Relaxed point defects in HfCTi2Mg2N4 (Immm)

Each is one defect in a periodic cell, named by the atoms that it adds and removes. Nearby atoms may have rearranged, and its site needn't be the most stable one. Unless it was free, the lattice is the bulk crystal's, which may come from another functional.

Cu in place of one Mg atom (C7CuHf7Mg13N28Ti14, net moment 1 μB), relaxed in r2SCAN:
70
Lattice="-4.619 -7.734 2.1915 -4.619 7.734 2.1915 -3.0793 0 -8.7658" pbc="T T T"
Hf -3.095 -0.009 -8.734
Cu -7.667 -4.632 -6.571
N -6.086 -2.942 -6.593
C -6.067 0.011 -6.572
C -2.988 0.008 -6.578
N -6.119 2.984 -6.597
Mg -7.683 4.587 -6.575
Ti -7.759 -1.694 -6.522
Ti -4.669 -1.632 -6.509
Ti -7.777 1.638 -6.515
Ti -4.705 1.646 -6.545
N -7.66 -4.739 -4.455
N -7.693 -1.545 -4.452
Ti -6.216 -6.088 -4.358
Mg -9.218 -3.155 -4.398
Mg -6.144 -3.147 -4.401
N -10.78 -1.538 -4.44
N -4.613 -1.528 -4.429
Hf -9.234 -0.024 -4.356
Hf -6.165 0.007 -4.362
Hf -3.087 0.026 -4.356
N -10.753 1.519 -4.437
N -7.695 1.535 -4.438
N -4.614 1.551 -4.446
Mg -6.137 3.15 -4.389
Mg -9.222 3.155 -4.385
N -7.652 4.763 -4.394
Ti -6.219 6.094 -4.315
N -6.159 -6.175 -2.271
Mg -7.681 -4.581 -2.185
Mg -4.608 -4.581 -2.201
N -9.197 -2.977 -2.207
N -6.124 -2.981 -2.207
N -3.049 -2.979 -2.202
C -9.15 0 -2.19
C -6.075 0.001 -2.189
C -3.003 0.001 -2.186
N -9.2 2.982 -2.219
N -6.121 2.98 -2.205
N -3.044 2.981 -2.193
Mg -7.681 4.593 -2.193
Mg -4.607 4.591 -2.189
N -6.159 6.208 -2.244
Ti -7.765 -1.642 -2.116
Ti -4.692 -1.64 -2.145
Ti -7.762 1.648 -2.139
Ti -4.687 1.647 -2.122
N -7.707 -1.53 -0.055
N -1.539 -1.54 -0.056
N -7.704 1.549 -0.06
N -1.575 1.513 -0.054
N -4.588 -4.739 0.031
Mg -6.141 -3.153 0.011
Mg -3.067 -3.153 0.012
N -4.628 -1.547 -0.044
Hf -9.254 0.025 0.032
Hf -6.179 0.004 0.034
Hf -3.108 -0.022 0.033
N -4.627 1.536 -0.049
Mg -6.152 3.148 0.004
Mg -3.066 3.154 0.001
N -4.594 4.764 -0.014
Ti -6.23 -6.09 0.114
Ti -6.233 6.09 0.058
N -6.161 -2.95 2.174
C -9.163 0.019 2.202
C -6.077 0.008 2.195
N -6.125 2.98 2.188
Ti -7.77 -1.641 2.253
Ti -7.76 1.639 2.299

Cu in place of one Hf atom (C7CuHf6Mg14N28Ti14), relaxed in r2SCAN:
70
Lattice="-4.619 -7.734 2.1915 -4.619 7.734 2.1915 -3.0793 0 -8.7658" pbc="T T T"
Ti -4.606 -1.613 -6.755
Ti -4.606 1.613 -6.755
C -3.078 0 -6.672
N -6.159 -2.959 -6.575
C -6.109 0 -6.611
N -6.159 2.959 -6.575
Ti -6.162 -6.073 -4.453
Ti -6.162 6.073 -4.453
N -7.686 -4.767 -4.409
Mg -9.2 -3.173 -4.377
Mg -6.142 -3.125 -4.395
N -10.741 -1.596 -4.388
N -7.69 -1.525 -4.412
Hf -6.153 0 -4.402
Hf -3.069 0 -4.442
N -7.69 1.525 -4.412
N -10.741 1.596 -4.388
Mg -6.142 3.125 -4.395
Mg -9.2 3.173 -4.377
N -7.686 4.767 -4.409
N -4.606 -1.529 -4.312
Hf -9.236 0 -4.345
N -4.606 1.529 -4.312
Ti -4.624 -1.652 -2.254
Ti -4.624 1.652 -2.254
N -6.159 -6.204 -2.191
Mg -7.689 -4.611 -2.197
Mg -4.629 -4.611 -2.186
N -9.236 -2.98 -2.197
N -6.159 -2.973 -2.191
N -3.081 -2.98 -2.186
C -9.26 0 -2.179
C -6.159 0 -2.191
C -3.057 0 -2.204
N -9.236 2.98 -2.197
N -6.159 2.973 -2.191
N -3.081 2.98 -2.186
Mg -7.689 4.611 -2.197
Mg -4.629 4.611 -2.186
N -6.159 6.204 -2.191
Ti -7.694 -1.652 -2.129
Ti -7.694 1.652 -2.129
N -7.711 -1.529 -0.071
N -7.711 1.529 -0.071
N -4.631 -4.767 0.026
Mg -3.117 -3.173 -0.006
Mg -6.175 -3.125 0.012
N -1.576 -1.596 0.006
N -4.627 -1.525 0.029
Hf -6.164 0 0.019
Hf -3.081 0 -0.038
Cu 0 0 0
N -4.627 1.525 0.029
N -1.576 1.596 0.006
Mg -6.175 3.125 0.012
Mg -3.117 3.173 -0.006
N -4.631 4.767 0.026
Ti -6.156 -6.073 0.07
Hf -9.249 0 0.059
Ti -6.156 6.073 0.07
Mg -4.619 -4.591 2.191
N -6.158 -2.959 2.192
Ti -4.619 -1.67 2.191
C -6.209 0 2.228
Ti -4.619 1.67 2.191
N -6.158 2.959 2.192
Mg -4.619 4.591 2.191
C -9.239 0 2.29
Ti -7.711 -1.613 2.372
Ti -7.711 1.613 2.372

Cu in place of one Ti atom (C7CuHf7Mg14N28Ti13), relaxed in r2SCAN:
70
Lattice="-4.619 -7.734 2.1915 -4.619 7.734 2.1915 -3.0793 0 -8.7658" pbc="T T T"
N -6.15 -2.97 -6.581
C -6.199 -0.03 -6.583
C -3.082 0.052 -6.579
Ti -4.558 1.683 -6.606
N -6.158 2.97 -6.571
Ti -4.725 -1.674 -6.549
Ti -6.108 -6.128 -4.376
N -7.736 -4.742 -4.382
Mg -9.238 -3.13 -4.373
Mg -6.185 -3.143 -4.384
N -4.637 -1.536 -4.446
Hf -9.221 -0.024 -4.371
Hf -6.183 -0.022 -4.376
Hf -3.089 -0.013 -4.398
N -10.77 1.536 -4.397
N -7.698 1.53 -4.405
N -4.627 1.531 -4.361
Mg -9.223 3.121 -4.389
Mg -6.16 3.127 -4.389
N -7.692 4.763 -4.389
Ti -6.185 6.055 -4.383
N -10.772 -1.539 -4.349
N -7.706 -1.528 -4.142
N -6.159 -6.194 -2.191
Mg -7.695 -4.6 -2.181
Mg -4.622 -4.6 -2.202
N -9.257 -2.974 -2.152
N -6.159 -2.996 -2.191
N -3.06 -2.974 -2.231
Ti -7.699 -1.675 -2.215
Ti -4.618 -1.675 -2.168
C -9.261 0.042 -2.17
C -6.159 0.042 -2.191
C -3.056 0.042 -2.213
Ti -7.682 1.64 -2.153
Ti -4.635 1.64 -2.23
N -9.246 2.974 -2.204
N -6.159 2.968 -2.191
N -3.071 2.974 -2.179
Mg -7.703 4.587 -2.205
Mg -4.614 4.587 -2.178
N -6.159 6.197 -2.191
N -4.611 -1.528 -0.241
Ti -6.209 -6.128 -0.007
N -4.581 -4.742 -0.001
Mg -6.133 -3.143 0.001
Mg -3.08 -3.13 -0.01
N -1.546 -1.539 -0.034
Hf -9.228 -0.013 0.015
Hf -6.134 -0.022 -0.006
Hf -3.096 -0.024 -0.012
N -7.69 1.531 -0.022
N -4.619 1.53 0.023
N -1.547 1.536 0.014
Mg -6.158 3.127 0.006
Mg -3.095 3.121 0.006
N -4.625 4.763 0.006
Ti -6.132 6.055 0
N -7.68 -1.536 0.063
Mg -4.619 -4.52 2.191
N -6.168 -2.97 2.198
Ti -7.592 -1.674 2.166
Cu -4.619 -1.51 2.191
C -6.118 -0.03 2.2
C -9.236 0.052 2.196
Ti -7.759 1.683 2.223
Ti -4.619 1.655 2.191
N -6.16 2.97 2.189
Mg -4.619 4.593 2.191
Hf -4.619 7.729 2.191

Cu in place of one C atom (C6CuHf7Mg14N28Ti14), relaxed in r2SCAN:
70
Lattice="-4.619 -7.734 2.1915 -4.619 7.734 2.1915 -3.0793 0 -8.7658" pbc="T T T"
Hf -3.095 0 -8.753
N -6.159 -2.955 -6.574
Ti -4.465 -1.792 -6.6
Cu -6.159 0 -6.574
C -3.105 0 -6.579
Ti -4.465 1.792 -6.6
N -6.159 2.955 -6.574
Ti -6.088 -6.152 -4.389
N -7.692 -4.71 -4.382
Mg -9.262 -3.107 -4.354
Mg -6.158 -3.122 -4.391
N -10.778 -1.547 -4.383
N -7.691 -1.545 -4.421
N -4.629 -1.548 -4.377
Hf -9.223 0 -4.395
Hf -3.111 0 -4.423
N -10.778 1.547 -4.383
N -7.691 1.545 -4.421
N -4.629 1.548 -4.377
Mg -9.262 3.107 -4.354
Mg -6.158 3.122 -4.391
N -7.692 4.71 -4.382
Ti -6.088 6.152 -4.389
Hf -6.171 0 -4.186
N -6.162 -6.18 -2.179
Mg -7.685 -4.573 -2.181
Mg -4.619 -4.597 -2.191
N -9.234 -2.96 -2.19
N -6.148 -2.985 -2.179
N -3.09 -2.985 -2.204
Ti -4.619 -1.717 -2.191
C -9.261 0 -2.184
C -6.183 0 -2.158
C -3.054 0 -2.225
Ti -4.619 1.717 -2.191
N -9.234 2.96 -2.19
N -6.148 2.985 -2.179
N -3.09 2.985 -2.204
Mg -7.685 4.573 -2.181
Mg -4.619 4.597 -2.191
N -6.162 6.18 -2.179
Ti -7.717 -1.633 -2.107
Ti -7.717 1.633 -2.107
Hf -3.067 0 -0.197
Ti -6.14 -6.101 -0.084
Ti -6.14 6.101 -0.084
N -4.622 -4.774 -0.001
Mg -6.172 -3.161 -0.01
Mg -3.08 -3.122 0.008
N -7.695 -1.554 -0.012
N -4.609 -1.548 -0.006
N -1.547 -1.545 0.038
Hf -9.238 0 0
Hf -6.127 0 0.041
N -4.609 1.548 -0.006
N -1.547 1.545 0.038
N -7.695 1.554 -0.012
Mg -3.08 3.122 0.008
Mg -6.172 3.161 -0.01
N -4.622 4.774 -0.001
Mg -4.595 -4.627 2.163
N -6.165 -3.024 2.19
Ti -4.773 -1.792 2.217
Ti -7.769 -1.582 2.198
C -9.215 0 2.184
C -6.133 0 2.196
Ti -7.769 1.582 2.198
Ti -4.773 1.792 2.217
N -6.165 3.024 2.19
Mg -4.595 4.627 2.163

Cu in place of one N atom (C7CuHf7Mg14N27Ti14), relaxed in r2SCAN:
70
Lattice="-4.619 -7.734 2.1915 -4.619 7.734 2.1915 -3.0793 0 -8.7658" pbc="T T T"
Hf -7.695 -7.693 -6.554
N -6.152 -2.975 -6.571
Ti -7.713 -1.66 -6.553
Ti -4.595 -1.637 -6.607
C -6.17 -0.011 -6.576
C -3.079 0.007 -6.574
Ti -4.861 1.473 -6.58
N -6.179 2.971 -6.58
Ti -5.917 -6.261 -4.377
Cu -7.698 -4.702 -4.383
Mg -9.411 -3.024 -4.38
Mg -5.985 -3.024 -4.386
N -10.804 -1.52 -4.404
N -7.698 -1.55 -4.383
N -4.593 -1.52 -4.361
Hf -9.231 0.005 -4.409
Hf -6.166 0.005 -4.357
Hf -3.083 0.041 -4.404
N -7.698 1.547 -4.383
N -4.632 1.547 -4.418
Mg -9.247 3.138 -4.37
Mg -6.15 3.138 -4.396
N -7.698 4.778 -4.383
Ti -6.183 6.097 -4.35
N -10.764 1.547 -4.347
N -6.138 -6.195 -2.198
Mg -4.626 -4.593 -2.202
N -9.245 -2.975 -2.195
N -6.161 -2.979 -2.196
N -3.073 -2.961 -2.197
Ti -7.683 -1.66 -2.213
Ti -4.592 -1.623 -2.201
C -9.227 -0.011 -2.19
C -6.167 0.011 -2.189
C -3.079 0.012 -2.191
Ti -7.609 1.647 -2.192
N -9.217 2.971 -2.186
N -6.163 2.979 -2.186
Mg -7.677 4.6 -2.185
Mg -4.629 4.592 -2.171
N -6.157 6.185 -2.197
Ti -4.598 1.62 -2.123
N -3.086 2.975 -2.146
Mg -7.707 -4.57 -1.989
Ti -6.159 -6.14 0
N -4.612 -4.759 -0.046
Mg -6.159 -3.137 0
Mg -3.069 -3.142 -0.02
N -7.699 -1.56 -0.003
N -4.619 -1.56 0.003
N -1.541 -1.549 0.006
Hf -9.221 -0.038 0.014
Hf -6.159 -0.029 0
Hf -3.097 -0.038 -0.014
N -7.685 1.537 0.023
N -4.632 1.537 -0.023
N -1.56 1.539 0.006
Mg -3.073 3.141 0.01
Mg -6.159 3.152 0
N -4.625 4.773 0.005
Ti -6.159 6.099 0
Mg -4.61 -4.57 1.989
Ti -7.719 1.62 2.123
N -6.156 -2.979 2.196
Ti -7.725 -1.623 2.201
C -9.238 0.012 2.191
C -6.15 0.011 2.189
Ti -4.708 1.647 2.192
N -6.154 2.979 2.186
Mg -4.64 4.6 2.185
